Relaxed structures: Ti4Cu3

In Ti4Cu3, every Ti atom was replaced by Zr, Nb or Hf. Each began in the structure of Ti4Cu3, and the atoms and the lattice relaxed within its symmetry.

Ti4Cu3 (I4/mmm), relaxed in SOGGA (VASP):
{"group": "I4/mmm", "cell": {"a": 3.005, "c": 22.006}, "sites": [["Cu", "2a", 0, 0, 0], ["Cu", "4e", 0, 0, 0.2792], ["Ti", "4e", 0, 0, 0.1534], ["Ti", "4e", 0, 0, 0.4264]]}

Zr4Cu3 (I4/mmm), relaxed in PBEsol (VASP):
{"group": "I4/mmm", "cell": {"a": 3.217, "c": 23.903}, "sites": [["Cu", "2a", 0, 0, 0], ["Cu", "4e", 0, 0, 0.2748], ["Zr", "4e", 0, 0, 0.1581], ["Zr", "4e", 0, 0, 0.4294]]}

Zr4Cu3 (I4/mmm), relaxed in SOGGA (VASP):
{"group": "I4/mmm", "cell": {"a": 3.207, "c": 23.871}, "sites": [["Cu", "2a", 0, 0, 0], ["Cu", "4e", 0, 0, 0.2747], ["Zr", "4e", 0, 0, 0.1581], ["Zr", "4e", 0, 0, 0.4294]]}

Nb4Cu3 (I4/mmm), unstable to distortion according to a learned potential, relaxed in PBEsol (VASP):
{"group": "I4/mmm", "cell": {"a": 2.729, "c": 28.206}, "sites": [["Cu", "2a", 0, 0, 0], ["Cu", "4e", 0, 0, 0.2779], ["Nb", "4e", 0, 0, 0.1531], ["Nb", "4e", 0, 0, 0.4302]]}

Nb4Cu3 (I4/mmm), unstable to distortion according to a learned potential, relaxed in SOGGA (VASP):
{"group": "I4/mmm", "cell": {"a": 2.725, "c": 28.046}, "sites": [["Cu", "2a", 0, 0, 0], ["Cu", "4e", 0, 0, 0.2778], ["Nb", "4e", 0, 0, 0.1532], ["Nb", "4e", 0, 0, 0.4301]]}

Hf4Cu3 (I4/mmm), relaxed in PBEsol (VASP):
{"group": "I4/mmm", "cell": {"a": 3.182, "c": 23.568}, "sites": [["Cu", "2a", 0, 0, 0], ["Cu", "4e", 0, 0, 0.2757], ["Hf", "4e", 0, 0, 0.1575], ["Hf", "4e", 0, 0, 0.4281]]}

Hf4Cu3 (I4/mmm), relaxed in SOGGA (VASP):
{"group": "I4/mmm", "cell": {"a": 3.175, "c": 23.538}, "sites": [["Cu", "2a", 0, 0, 0], ["Cu", "4e", 0, 0, 0.2756], ["Hf", "4e", 0, 0, 0.1576], ["Hf", "4e", 0, 0, 0.4282]]}

Zr4Cu3 (I4/mmm), held on the lattice of Ti4Cu3, relaxed in r2SCAN (VASP):
{"group": "I4/mmm", "cell": {"a": 3.034, "c": 22.282}, "sites": [["Cu", "2a", 0, 0, 0], ["Cu", "4e", 0, 0, 0.275], ["Zr", "4e", 0, 0, 0.1567], ["Zr", "4e", 0, 0, 0.4306]]}

Zr4Cu3 (I4/mmm), held on the lattice of Ti4Cu3, relaxed in PBEsol (VASP):
{"group": "I4/mmm", "cell": {"a": 3.011, "c": 22.047}, "sites": [["Cu", "2a", 0, 0, 0], ["Cu", "4e", 0, 0, 0.2752], ["Zr", "4e", 0, 0, 0.1563], ["Zr", "4e", 0, 0, 0.4309]]}

Zr4Cu3 (I4/mmm), held on the lattice of Ti4Cu3, relaxed in SOGGA (VASP):
{"group": "I4/mmm", "cell": {"a": 3.006, "c": 22.006}, "sites": [["Cu", "2a", 0, 0, 0], ["Cu", "4e", 0, 0, 0.2752], ["Zr", "4e", 0, 0, 0.1562], ["Zr", "4e", 0, 0, 0.4309]]}
